Relaxed point defects in La2Hf2O7 (Fd-3m)

Each is one defect in a periodic cell, named by the atoms that it adds and removes. Nearby atoms may have rearranged, and its site needn't be the most stable one. Unless it was free, the lattice is the bulk crystal's, which may come from another functional.

La in place of one O atom (Hf16La17O55, charge +4, atomic moments summing to 0.5 μB), loosely relaxed in r2SCAN:
88
Lattice="0 10.7733 0 -10.7733 0 0 0 0 10.7733" pbc="T T T"
Hf -8.059 8.112 0.033
La -2.689 8.135 0.019
O -1.339 4.075 0.811
O -6.639 9.623 0.884
O -3.88 10.222 1.147
O -9.37 1.345 1.345
O -1.673 1.402 1.292
O -4.017 3.67 1.297
O -9.454 4.523 1.312
O -0.87 6.726 1.322
O -7.264 6.757 1.425
O -4.053 6.777 1.36
O -9.386 8.874 1.44
O -6.752 4.029 1.753
O -1.263 9.426 1.79
Hf -2.398 0.068 2.626
La -10.743 2.766 2.636
La -2.587 5.42 2.61
Hf -5.291 3.043 2.726
Hf -8.16 5.327 2.676
Hf -0.029 7.985 2.696
La -5.447 10.711 2.751
La -5.551 7.611 2.882
La -8.541 10.609 2.853
O -3.882 1.544 3.239
O -9.45 6.687 3.578
O -6.64 1.8 3.841
O -3.586 9.549 3.917
O -1.266 0.905 4.043
O -8.933 3.951 3.991
O -1.347 4.038 4.016
O -1.423 7.219 3.998
O -4.443 4.15 4.073
O -6.77 6.036 4.072
O -6.827 9.34 4.12
O -10.069 9.356 4.111
O -9.385 1.252 4.586
O -4.137 6.782 4.602
La -2.694 2.675 5.332
Hf -2.731 8.119 5.347
Hf -8.057 2.657 5.353
La -0.052 5.352 5.418
La -8.214 8.018 5.449
Hf -5.391 5.368 5.506
Hf -0.029 10.771 5.48
La -5.55 10.581 5.852
O -6.693 3.957 6.224
O -1.422 9.469 6.249
O -7.262 1.265 6.706
O -4.054 1.33 6.687
O -0.87 1.373 6.739
O -9.391 3.499 6.688
O -1.889 6.771 6.694
O -4.139 8.861 6.682
O -4.034 4.52 6.764
O -9.491 6.692 6.774
O -6.323 6.704 6.762
O -9.449 9.889 6.777
O -1.319 4.077 7.189
O -6.769 9.394 7.428
La -2.586 0.084 8.043
Hf -10.77 2.741 8.043
Hf -8.159 0.016 8.138
La -5.327 2.767 8.064
La -8.111 5.371 8.093
Hf -2.66 5.407 8.059
Hf -5.39 7.96 8.097
La -0.052 8.048 8.116
O -9.453 1.382 8.938
O -4.034 6.701 8.944
O -4.44 9.392 9.314
O -6.751 0.937 9.439
O -1.338 1.887 9.392
O -9.9 4.079 9.387
O -6.727 4.061 9.405
O -3.5 4.057 9.41
O -1.319 6.275 9.39
O -1.346 9.452 9.43
O -6.692 7.244 9.509
O -8.933 9.476 9.514
O -4.014 1.395 9.793
O -9.392 6.777 9.963
Hf -5.288 10.739 10.421
La -10.744 0.059 10.698
Hf -2.662 2.728 10.74
La -8.16 2.763 10.702
Hf -10.77 5.422 10.727
La -5.33 5.403 10.699

La in place of one O atom (Hf16La17O55, charge -2, atomic moments summing to 0.8 μB), loosely relaxed in r2SCAN:
88
Lattice="0 10.7733 0 -10.7733 0 0 0 0 10.7733" pbc="T T T"
Hf -8.044 8.112 0.009
La -2.704 8.133 0.01
La -7.991 2.635 0.057
Hf -2.844 2.618 0.075
O -6.672 9.434 0.721
O -1.342 4.015 0.833
O -3.887 9.742 1.189
O -9.461 1.372 1.317
O -1.693 1.38 1.314
O -3.953 3.874 1.345
O -9.442 4.533 1.34
O -4.022 6.736 1.306
O -0.863 6.717 1.343
O -7.269 6.731 1.37
O -9.392 8.864 1.41
O -6.725 4.051 1.785
O -1.269 9.458 1.828
La -5.555 0.156 2.537
Hf -2.638 0.077 2.616
La -0.029 2.748 2.61
Hf -5.242 2.882 2.613
Hf -8.114 5.352 2.688
La -2.665 5.441 2.682
La -5.477 7.878 2.726
Hf -0.041 8.039 2.69
La -8.454 10.642 2.818
O -9.445 6.7 3.543
O -3.886 1.505 3.724
O -1.269 0.867 4.01
O -6.669 1.976 4.031
O -8.962 4.007 4.024
O -1.323 4.065 4.026
O -1.374 7.21 4.036
O -3.465 9.469 3.998
O -4.437 4.14 4.061
O -6.776 6.151 4.069
O -10.037 9.355 4.11
O -6.835 9.354 4.112
O -9.39 1.279 4.599
O -4.095 6.781 4.555
La -2.707 2.682 5.335
Hf -2.727 8.118 5.346
Hf -0.04 0.001 5.427
Hf -8.043 2.681 5.353
La -0.016 5.348 5.411
Hf -5.386 5.375 5.413
La -8.072 8.026 5.437
La -5.476 10.737 5.59
O -6.732 4.034 6.256
O -1.375 9.429 6.259
O -7.27 1.319 6.731
O -0.862 1.349 6.749
O -4.024 1.381 6.731
O -9.431 3.54 6.729
O -6.246 6.733 6.731
O -1.878 6.734 6.729
O -4.096 8.903 6.682
O -4.054 4.54 6.76
O -9.46 6.697 6.765
O -9.445 9.915 6.765
O -1.333 4.06 7.243
O -6.776 9.395 7.314
La -2.666 0.012 8.024
Hf -8.115 0.002 8.111
La -5.349 2.739 8.056
Hf -0.02 2.707 8.102
La -8.136 5.337 8.128
Hf -2.687 5.379 8.087
Hf -5.386 8.053 8.089
La -0.015 8.054 8.116
O -9.442 1.351 8.929
O -4.054 6.705 8.92
O -4.439 9.407 9.324
O -6.724 0.905 9.412
O -6.736 4.042 9.425
O -3.572 4.031 9.437
O -9.937 4.071 9.395
O -1.334 6.228 9.407
O -6.732 7.214 9.431
O -1.322 9.444 9.4
O -1.342 1.867 9.453
O -8.962 9.442 9.458
O -3.952 1.348 9.594
O -9.431 6.736 9.92
Hf -5.243 0.08 10.586
La -0.029 0.085 10.717
La -5.35 5.41 10.725
Hf -0.021 5.364 10.759

La in place of one O atom (Hf16La17O55, charge -4, atomic moments summing to 0.6 μB), loosely relaxed in r2SCAN:
88
Lattice="0 10.7733 0 -10.7733 0 0 0 0 10.7733" pbc="T T T"
La -2.668 8.078 0.017
La -8.153 2.649 0.074
O -1.337 4.129 0.684
O -6.717 9.451 0.756
O -9.309 4.834 1.229
O -6.084 1.365 1.32
O -4.003 6.713 1.34
O -7.102 6.782 1.334
O -0.899 6.794 1.26
O -9.42 8.668 1.341
O -4.066 9.832 1.338
O -2.079 1.331 1.426
O -4.001 3.574 1.37
O -6.687 4.079 1.876
O -1.354 9.434 1.975
La -10.44 0.645 2.36
La -10.63 3.374 2.548
La -7.787 0.089 2.575
Hf -5.35 2.763 2.734
La -2.642 5.377 2.713
Hf -7.944 5.492 2.709
La -5.342 8.021 2.714
Hf -0.022 7.989 2.716
Hf -2.841 10.695 2.76
O -4.101 1.313 3.61
O -9.341 6.794 3.592
O -6.722 1.904 4.034
O -8.768 4.128 4.03
O -10.055 9.433 4.047
O -6.681 9.387 4.044
O -4.548 4.051 4.09
O -6.649 6.301 4.061
O -1.378 7.188 4.071
O -3.653 9.339 4.084
O -1.476 0.605 4.168
O -1.509 3.966 4.203
O -4.017 6.682 4.351
O -9.51 1.333 4.766
La -0.021 5.378 5.335
La -2.716 2.6 5.408
Hf -8.08 2.707 5.371
La -8.099 8.077 5.363
La -5.41 10.742 5.429
Hf -5.262 5.476 5.529
Hf -2.83 7.917 5.522
Hf -0.068 10.695 5.534
O -6.726 4.056 6.288
O -1.391 9.339 6.345
O -7.204 1.338 6.702
O -9.45 3.575 6.693
O -9.42 6.711 6.697
O -6.445 6.733 6.717
O -1.66 6.683 6.709
O -4.046 9.095 6.738
O -4.097 1.3 6.789
O -0.918 1.314 6.794
O -4.061 4.298 6.753
O -9.419 9.833 6.759
O -1.396 4.052 7.24
O -6.691 9.401 7.197
Hf -0.039 2.764 8.042
Hf -2.836 5.476 7.954
Hf -5.271 7.925 7.964
La -0.021 8.021 8.035
Hf -8.009 10.745 8.039
La -5.409 2.694 8.101
La -8.074 5.368 8.054
La -2.736 10.742 8.101
O -9.4 1.366 8.778
O -4.024 6.732 9.136
O -1.366 6.301 9.341
O -6.699 0.815 9.392
O -1.34 1.905 9.415
O -9.951 4.079 9.38
O -3.594 4.056 9.419
O -6.694 7.173 9.387
O -4.501 9.401 9.384
O -1.348 9.388 9.373
O -8.835 9.451 9.41
O -6.756 4.028 9.452
O -9.414 6.782 9.792
O -4.009 1.338 9.891
La -10.657 0.09 10.48
Hf -0.015 5.492 10.636
Hf -8.041 8.079 10.734
Hf -5.345 10.746 10.701
Hf -2.679 2.707 10.771
La -5.361 5.369 10.769

La in place of one Hf atom (Hf15La17O56, charge -1), loosely relaxed in r2SCAN:
88
Lattice="0 10.7733 0 -10.7733 0 0 0 0 10.7733" pbc="T T T"
La -0.001 0.002 0
La -8.083 2.691 0.003
O -1.332 4.03 0.843
O -6.744 9.442 0.846
O -9.425 1.346 1.345
O -6.239 1.351 1.347
O -1.811 1.352 1.35
O -4.058 3.516 1.285
O -9.423 4.533 1.347
O -7.259 6.714 1.284
O -4.039 6.739 1.294
O -0.848 6.743 1.328
O -4.031 9.925 1.327
O -9.421 8.964 1.352
O -1.356 9.418 1.808
O -6.692 4.081 1.926
La -8.078 0.005 2.692
Hf -2.687 0 2.682
La -10.761 2.696 2.692
Hf -5.341 2.687 2.682
Hf -8.087 5.433 2.683
La -2.677 5.383 2.664
La -5.386 8.102 2.672
Hf 0 8.087 2.683
O -4.057 1.29 3.514
O -9.485 6.715 3.513
O -4.247 3.933 3.927
O -6.842 6.527 3.929
O -1.331 0.845 4.027
O -1.297 4.035 4.033
O -9.926 9.443 4.027
O -6.74 9.476 4.036
O -6.692 1.927 4.078
O -8.85 4.08 4.077
O -1.286 7.259 4.058
O -3.52 9.486 4.055
O -3.931 6.842 4.241
O -9.424 1.35 4.527
Hf -2.686 8.088 5.336
La -5.389 0.001 5.386
Hf 0 -0.001 5.384
Hf -8.087 2.685 5.43
La -2.677 2.667 5.377
La -5.384 5.389 5.387
La -0.001 5.389 5.387
La -8.104 8.097 5.383
O -1.352 9.423 6.242
O -6.842 3.931 6.522
O -7.26 1.286 6.711
O -4.035 1.294 6.733
O -0.847 1.331 6.74
O -9.485 3.516 6.713
O -9.478 6.738 6.735
O -1.935 6.689 6.687
O -4.084 8.844 6.688
O -9.443 9.924 6.741
O -3.929 4.24 6.838
O -6.531 6.842 6.84
O -1.284 4.061 7.258
O -6.715 9.488 7.258
Hf -8.089 0 8.086
La -5.381 2.673 8.096
Hf -0.001 2.685 8.085
Hf -2.687 5.338 8.084
La -8.103 5.384 8.093
Hf -5.434 8.087 8.085
La -0.005 8.079 8.079
La -2.694 10.764 8.073
O -4.085 6.688 8.841
O -9.42 1.354 8.961
O -6.745 0.847 9.441
O -1.355 1.81 9.416
O -9.925 4.029 9.44
O -1.353 6.239 9.421
O -8.966 9.419 9.417
O -4.534 9.421 9.421
O -1.349 9.425 9.428
O -6.739 4.035 9.473
O -3.521 4.056 9.482
O -6.715 7.258 9.485
O -4.031 1.331 9.921
O -9.444 6.744 9.92
Hf -5.387 0 10.77
Hf -2.687 2.684 10.77
La -5.387 5.392 10.767
Hf 0 5.386 10.771
Hf -8.09 8.088 10.771
La -2.697 8.076 10.766

La in place of one Hf atom (Hf15La17O56, charge -2, atomic moments summing to 0.5 μB), loosely relaxed in r2SCAN:
88
Lattice="0 10.7733 0 -10.7733 0 0 0 0 10.7733" pbc="T T T"
La -10.77 0.006 0.004
Hf -5.392 0.013 0.01
La -8.066 2.709 0.017
Hf -2.698 2.691 0.014
Hf -10.761 5.382 0.011
La -5.394 5.383 -0.001
Hf -8.083 8.076 0.013
O -1.334 4.034 0.849
O -6.74 9.44 0.848
O -9.427 1.348 1.339
O -1.819 1.348 1.345
O -4.073 3.517 1.306
O -7.257 6.701 1.307
O -4.032 6.74 1.289
O -0.846 6.747 1.328
O -9.425 8.954 1.345
O -4.026 9.928 1.326
O -6.236 1.358 1.354
O -9.416 4.538 1.356
O -6.73 4.044 1.738
O -1.355 9.418 1.828
La -8.067 0.023 2.701
Hf -2.698 0.016 2.688
La -10.746 2.708 2.707
Hf -5.405 2.75 2.746
Hf -8.023 5.37 2.746
La -2.67 5.384 2.669
Hf -10.757 8.076 2.688
La -5.385 8.105 2.668
O -4.074 1.309 3.508
O -9.465 6.7 3.509
O -4.179 3.929 3.928
O -6.843 6.596 3.927
O -1.334 0.848 4.031
O -6.728 1.745 4.043
O -9.029 4.046 4.043
O -1.31 4.036 4.036
O -9.924 9.439 4.031
O -6.738 9.464 4.035
O -1.279 7.254 4.062
O -3.521 9.493 4.061
O -3.93 6.843 4.234
O -9.416 1.358 4.532
La -5.426 5.347 5.345
Hf -2.687 8.086 5.338
Hf -10.76 0.013 5.378
La -5.394 0 5.377
Hf -8.025 2.748 5.368
La -2.669 2.669 5.383
La -0.004 5.38 5.379
La -8.104 8.103 5.383
O -1.349 9.426 6.237
O -6.842 3.93 6.592
O -7.259 1.308 6.698
O -4.032 1.288 6.736
O -0.845 1.33 6.744
O -9.464 3.515 6.698
O -9.486 6.741 6.736
O -1.935 6.696 6.694
O -4.076 8.84 6.695
O -9.444 9.927 6.744
O -3.931 4.234 6.841
O -6.538 6.842 6.841
O -1.28 4.064 7.253
O -6.71 9.493 7.252
Hf -8.082 0.015 8.073
Hf -10.758 2.691 8.073
La -5.385 2.668 8.102
Hf -2.689 5.34 8.083
La -8.105 5.385 8.102
Hf -5.433 8.085 8.083
La -0.004 8.082 8.081
La -2.69 10.77 8.08
O -4.076 6.698 8.839
O -9.426 1.347 8.95
O -6.741 0.849 9.439
O -1.355 1.829 9.417
O -9.926 4.033 9.438
O -1.35 6.235 9.424
O -8.946 9.418 9.415
O -4.538 9.424 9.423
O -1.346 9.428 9.43
O -6.734 4.039 9.461
O -3.523 4.063 9.491
O -6.71 7.254 9.491
O -4.027 1.331 9.927
O -9.444 6.747 9.925
La -2.692 8.082 10.77

Hf in place of one O atom (Hf17La16O55, charge +2, atomic moments summing to 1.5 μB), loosely relaxed in r2SCAN:
88
Lattice="0 10.7733 0 -10.7733 0 0 0 0 10.7733" pbc="T T T"
Hf -8.047 8.11 0.046
La -2.697 8.123 0.007
O -1.338 4.055 0.821
O -6.635 9.523 0.979
O -9.435 1.4 1.289
O -1.763 1.372 1.323
O -4.021 3.642 1.325
O -9.453 4.542 1.322
O -4.019 6.743 1.312
O -0.877 6.72 1.337
O -3.976 10.099 1.304
O -7.239 6.718 1.377
O -9.415 8.87 1.398
O -6.771 3.995 1.765
O -1.298 9.416 1.803
La -10.761 2.752 2.648
La -2.641 5.407 2.644
Hf -5.433 0.017 2.675
Hf -2.49 0.019 2.677
Hf -5.354 2.894 2.67
Hf -8.127 5.347 2.68
Hf -0.02 8.013 2.697
La -5.489 7.775 2.79
La -8.446 10.682 2.775
O -3.978 1.387 3.374
O -9.454 6.68 3.543
O -6.635 1.717 3.946
O -8.9 3.961 3.99
O -1.339 4.052 4.026
O -1.402 7.229 4.015
O -6.727 9.495 3.971
O -3.621 9.498 3.969
O -1.298 0.891 4.053
O -4.487 4.055 4.073
O -6.776 6.147 4.07
O -10.016 9.345 4.119
O -9.414 1.291 4.589
O -4.088 6.743 4.561
Hf -2.739 8.115 5.35
Hf -8.046 2.643 5.353
La -2.699 2.691 5.352
Hf -5.388 5.367 5.44
La -0.026 5.382 5.397
La -8.106 8.085 5.384
Hf -0.019 10.767 5.453
La -5.486 10.676 5.69
O -6.711 3.992 6.218
O -1.402 9.451 6.24
O -7.238 1.313 6.746
O -4.02 1.377 6.73
O -0.875 1.354 6.747
O -9.399 3.508 6.689
O -6.269 6.716 6.749
O -9.431 6.752 6.708
O -1.871 6.762 6.703
O -4.087 8.902 6.721
O -4.042 4.534 6.754
O -9.452 9.913 6.782
O -1.328 4.071 7.186
O -6.777 9.394 7.312
Hf 0 2.728 8.041
Hf -8.127 0.009 8.116
La -2.642 0.047 8.057
La -5.347 2.757 8.065
La -8.09 5.395 8.06
Hf -2.672 5.405 8.059
Hf -5.388 8.025 8.097
La -0.03 8.061 8.083
O -9.453 1.369 8.915
O -4.043 6.71 8.924
O -1.337 1.879 9.413
O -9.916 4.085 9.381
O -6.733 4.078 9.389
O -3.515 4.053 9.415
O -1.327 6.275 9.393
O -4.487 9.396 9.408
O -1.337 9.441 9.414
O -6.772 0.924 9.47
O -6.706 7.255 9.475
O -8.898 9.476 9.505
O -4.022 1.37 9.829
O -9.4 6.777 9.953
Hf -5.354 0.023 10.571
La -10.762 0.049 10.71
La -8.162 2.77 10.699
La -5.348 5.406 10.707
Hf 0.001 5.424 10.738
Hf -2.68 2.711 10.757

Hf in place of one O atom (Hf17La16O55, charge +4), loosely relaxed in r2SCAN:
88
Lattice="0 10.7733 0 -10.7733 0 0 0 0 10.7733" pbc="T T T"
La -2.706 8.137 0.014
O -1.347 4.058 0.816
O -6.532 9.839 1.241
O -9.395 1.369 1.321
O -1.703 1.383 1.309
O -4.006 3.681 1.304
O -9.461 4.552 1.315
O -0.873 6.717 1.336
O -4.048 6.772 1.34
O -3.919 10.176 1.287
O -7.244 6.753 1.393
O -9.375 8.858 1.414
O -6.771 3.991 1.741
O -1.252 9.42 1.786
Hf -2.399 0.044 2.648
Hf -5.324 2.912 2.618
La -2.623 5.411 2.618
La -10.736 2.754 2.653
Hf -8.138 5.331 2.674
Hf -0.008 8 2.697
Hf -5.325 10.76 2.712
La -5.528 7.674 2.85
La -8.434 10.647 2.814
O -3.917 1.412 3.283
O -6.533 1.458 3.635
O -9.453 6.671 3.564
O -3.706 9.564 3.91
O -1.254 0.905 4.048
O -8.867 3.93 3.978
O -1.346 4.051 4.016
O -1.417 7.255 4.009
O -6.667 9.465 4.002
O -4.519 4.028 4.074
O -6.778 6.109 4.07
O -10.004 9.35 4.115
O -9.375 1.276 4.603
O -4.107 6.744 4.568
La -2.709 2.676 5.325
Hf -2.753 8.122 5.346
Hf -8.147 2.696 5.444
La -0.094 5.417 5.399
La -8.142 8.056 5.409
Hf -5.39 5.348 5.458
Hf -0.007 10.768 5.466
La -5.525 10.609 5.796
O -6.723 3.974 6.215
O -1.417 9.458 6.217
O -7.242 1.295 6.711
O -4.046 1.349 6.697
O -0.873 1.357 6.748
O -9.421 3.529 6.697
O -9.457 6.747 6.714
O -1.899 6.778 6.687
O -4.106 8.892 6.725
O -4.05 4.523 6.758
O -6.282 6.711 6.755
O -9.451 9.898 6.792
O -1.337 4.081 7.183
O -6.778 9.394 7.356
La -0.092 8.065 8.048
Hf -8.137 0.016 8.134
La -2.619 0.077 8.057
Hf -0.043 2.729 8.067
La -5.338 2.767 8.06
La -8.091 5.404 8.056
Hf -2.685 5.4 8.064
Hf -5.391 8.007 8.121
O -9.461 1.376 8.907
O -4.05 6.707 8.94
O -1.345 1.882 9.409
O -9.925 4.081 9.384
O -6.74 4.082 9.381
O -3.507 4.052 9.412
O -1.34 6.282 9.387
O -4.518 9.39 9.442
O -1.344 9.45 9.417
O -6.773 0.942 9.481
O -6.724 7.252 9.492
O -8.871 9.486 9.534
O -4.004 1.388 9.785
O -9.426 6.766 9.927
Hf -5.321 0.073 10.558
La -10.736 0.042 10.71
La -8.189 2.782 10.681
La -5.34 5.407 10.696
Hf -0.045 5.396 10.738
Hf -2.687 2.71 10.757
Hf -8.154 8.016 10.763

Hf in place of one O atom (Hf17La16O55, charge +6), loosely relaxed in r2SCAN:
88
Lattice="0 10.7733 0 -10.7733 0 0 0 0 10.7733" pbc="T T T"
O -1.375 4.072 0.846
O -9.39 1.374 1.317
O -1.652 1.39 1.298
O -4.06 3.608 1.297
O -9.466 4.54 1.318
O -0.856 6.72 1.335
O -4.042 6.761 1.341
O -6.503 10.129 1.267
O -3.951 10.29 1.255
O -7.273 6.767 1.402
O -9.371 8.875 1.401
O -6.761 3.99 1.774
O -1.277 9.407 1.772
Hf -2.355 0.074 2.61
La -2.586 5.434 2.641
La -10.735 2.757 2.672
Hf -5.282 3.013 2.741
Hf -8.152 5.325 2.676
Hf 0 8.01 2.694
La -8.445 10.67 2.801
Hf -5.249 10.658 2.806
La -5.532 7.594 2.865
O -3.952 1.438 3.107
O -6.492 1.425 3.392
O -9.44 6.695 3.57
O -3.776 9.613 3.862
O -8.906 3.961 4.015
O -1.34 4.057 4.033
O -1.419 7.263 4
O -6.589 9.472 3.987
O -1.289 0.91 4.058
O -4.468 4.084 4.11
O -6.764 6.057 4.066
O -10.009 9.363 4.105
O -9.379 1.294 4.588
O -4.116 6.755 4.587
La -2.639 2.721 5.427
La -0.055 5.423 5.388
La -8.174 8.073 5.398
Hf -2.728 8.082 5.385
Hf -8.206 2.728 5.493
Hf -5.4 5.366 5.504
Hf -0.005 10.771 5.455
La -5.532 10.602 5.868
O -6.72 3.954 6.201
O -1.422 9.467 6.211
O -7.275 1.288 6.694
O -4.042 1.349 6.705
O -0.855 1.361 6.745
O -9.44 3.57 6.739
O -9.44 6.759 6.706
O -1.898 6.774 6.691
O -4.12 8.873 6.703
O -4.056 4.519 6.779
O -6.315 6.703 6.76
O -9.444 9.894 6.769
O -1.351 4.063 7.183
O -6.772 9.393 7.391
La -2.584 0.054 8.032
La -0.059 8.075 8.045
Hf -8.151 0.013 8.137
Hf -0.058 2.719 8.091
La -5.347 2.76 8.078
La -8.106 5.404 8.057
Hf -2.686 5.389 8.078
Hf -5.401 7.964 8.094
O -9.466 1.373 8.919
O -4.059 6.687 8.941
O -1.377 1.861 9.396
O -3.495 4.044 9.424
O -9.943 4.057 9.41
O -6.75 4.079 9.388
O -1.353 6.279 9.405
O -4.467 9.362 9.368
O -1.34 9.436 9.41
O -6.756 0.909 9.471
O -6.718 7.277 9.512
O -8.906 9.449 9.503
O -4.061 1.401 9.886
O -9.444 6.723 9.891
Hf -5.277 10.723 10.454
La -10.731 0.021 10.706
La -8.234 2.801 10.664
La -5.346 5.39 10.703
Hf -8.211 7.968 10.733
La -2.642 8.05 10.75
Hf -2.67 2.715 10.761
Hf -0.06 5.375 10.75

Hf in place of one O atom (Hf17La16O55, charge -2), loosely relaxed in r2SCAN:
88
Lattice="0 10.7733 0 -10.7733 0 0 0 0 10.7733" pbc="T T T"
Hf -8.039 8.139 0.039
La -2.73 8.149 0.033
Hf -2.789 2.612 0.084
O -1.348 4.024 0.839
O -6.72 9.509 0.934
O -9.451 1.411 1.28
O -1.663 1.366 1.329
O -4 3.783 1.332
O -9.441 4.539 1.332
O -7.247 6.726 1.349
O -3.99 6.691 1.292
O -0.864 6.714 1.348
O -4.057 9.699 1.326
O -9.456 8.887 1.358
O -6.743 4.015 1.782
O -1.348 9.434 1.813
Hf -5.466 0.099 2.592
Hf -2.72 0.088 2.606
La -0.012 2.724 2.649
Hf -5.286 2.788 2.596
Hf -8.099 5.363 2.677
La -2.663 5.409 2.668
La -5.429 7.917 2.703
Hf -0.053 8.063 2.684
La -8.379 10.71 2.75
O -9.443 6.711 3.503
O -4.057 1.366 3.768
O -1.347 0.88 4.033
O -6.719 1.757 3.955
O -8.918 4.008 4.011
O -1.32 4.06 4.041
O -1.372 7.214 4.034
O -6.716 9.492 3.973
O -3.53 9.45 4.015
O -4.467 4.076 4.056
O -6.77 6.178 4.062
O -10.005 9.352 4.113
O -9.454 1.332 4.573
O -4.066 6.747 4.553
Hf -8.038 2.651 5.325
La -2.731 2.659 5.318
Hf -0.052 0.007 5.403
Hf -5.38 5.37 5.395
La -0.003 5.376 5.402
La -8.055 8.103 5.361
Hf -2.726 8.114 5.351
La -5.426 10.763 5.548
O -6.72 4.012 6.197
O -1.373 9.432 6.256
O -7.247 1.341 6.737
O -9.412 3.521 6.708
O -6.239 6.72 6.745
O -1.85 6.738 6.726
O -9.414 6.751 6.711
O -4.067 8.906 6.715
O -0.863 1.344 6.753
O -3.99 1.399 6.778
O -4.053 4.545 6.758
O -9.443 9.952 6.753
O -1.324 4.065 7.227
O -6.771 9.401 7.286
Hf -8.1 0.013 8.1
La -2.663 0.024 8.057
La -5.347 2.733 8.062
Hf -0.012 2.709 8.079
La -8.097 5.391 8.072
Hf -2.682 5.379 8.087
Hf -5.379 8.071 8.094
La -0.005 8.064 8.09
O -9.441 1.358 8.922
O -4.054 6.707 8.915
O -6.743 0.905 9.449
O -1.348 1.861 9.445
O -3.539 4.031 9.436
O -9.922 4.077 9.39
O -6.731 4.077 9.39
O -1.326 6.244 9.402
O -4.467 9.412 9.388
O -1.319 9.429 9.409
O -6.719 7.27 9.453
O -8.918 9.454 9.457
O -3.999 1.361 9.687
O -9.413 6.756 9.938
La -0.011 0.046 10.743
Hf -5.286 0.097 10.679
La -5.346 5.406 10.731
La -8.063 2.7 10.765
Hf -0.013 5.387 10.757

Hf in place of one O atom (Hf17La16O55, charge -4), loosely relaxed in r2SCAN:
88
Lattice="0 10.7733 0 -10.7733 0 0 0 0 10.7733" pbc="T T T"
La -7.892 2.668 0.028
La -5.313 5.244 0.001
Hf -8.025 8.15 0.046
La -2.786 8.17 0.007
Hf -2.86 2.594 0.102
O -1.29 4.008 0.822
O -6.714 9.489 0.98
O -9.429 1.416 1.276
O -1.664 1.366 1.33
O -9.423 4.558 1.317
O -7.28 6.717 1.349
O -3.998 6.692 1.265
O -4.049 9.715 1.331
O -0.863 6.715 1.355
O -9.453 8.891 1.366
O -3.812 3.828 1.49
O -1.35 9.436 1.819
O -6.732 4.026 1.865
Hf -5.257 2.72 2.465
Hf -2.706 0.092 2.602
La -0.018 2.764 2.586
Hf -5.448 0.04 2.652
Hf -8.112 5.367 2.683
La -2.656 5.464 2.698
La -5.463 7.879 2.678
Hf -0.051 8.073 2.674
La -8.375 10.714 2.746
O -9.466 6.702 3.516
O -4.048 1.361 3.752
O -1.349 0.876 4.032
O -6.713 1.715 3.976
O -8.936 3.999 3.997
O -1.323 4.064 4.036
O -1.378 7.254 4.04
O -6.725 9.482 3.983
O -3.582 9.457 4.009
O -4.524 4.046 4.066
O -6.792 6.199 4.074
O -10.004 9.357 4.108
O -4.062 6.73 4.547
O -9.452 1.325 4.569
Hf -8.027 2.643 5.31
La -2.786 2.685 5.296
Hf -2.75 8.125 5.342
Hf -0.05 0.016 5.394
Hf -5.395 5.34 5.391
La -0.008 5.357 5.406
La -8.049 8.109 5.36
La -5.462 0.014 5.587
O -6.758 4.028 6.174
O -1.379 9.429 6.212
O -7.282 1.342 6.744
O -9.433 3.528 6.674
O -6.243 6.73 6.734
O -1.873 6.742 6.718
O -9.453 6.776 6.685
O -4.063 8.915 6.733
O -0.86 1.336 6.752
O -3.994 1.423 6.777
O -4.063 4.553 6.767
O -9.462 9.942 6.762
O -1.338 4.068 7.208
O -6.793 9.391 7.264
La -8.104 5.382 8.034
La -2.657 10.76 8
Hf -8.11 0.011 8.097
Hf -0.015 2.72 8.085
Hf -2.687 5.393 8.071
La -10.757 8.055 8.131
Hf -5.398 8.073 8.126
La -5.304 2.688 8.228
O -9.423 1.375 8.902
O -4.063 6.698 8.906
O -9.956 4.135 9.33
O -6.799 4.16 9.302
O -6.729 0.832 9.437
O -3.491 4.018 9.449
O -1.336 6.257 9.398
O -6.752 7.296 9.442
O -4.521 9.403 9.416
O -1.318 9.432 9.405
O -1.289 1.882 9.463
O -8.935 9.469 9.467
O -3.807 1.203 9.641
O -9.437 6.796 9.938
La -0.019 0.115 10.703
Hf -5.256 0.229 10.747
Hf -0.012 5.38 10.747
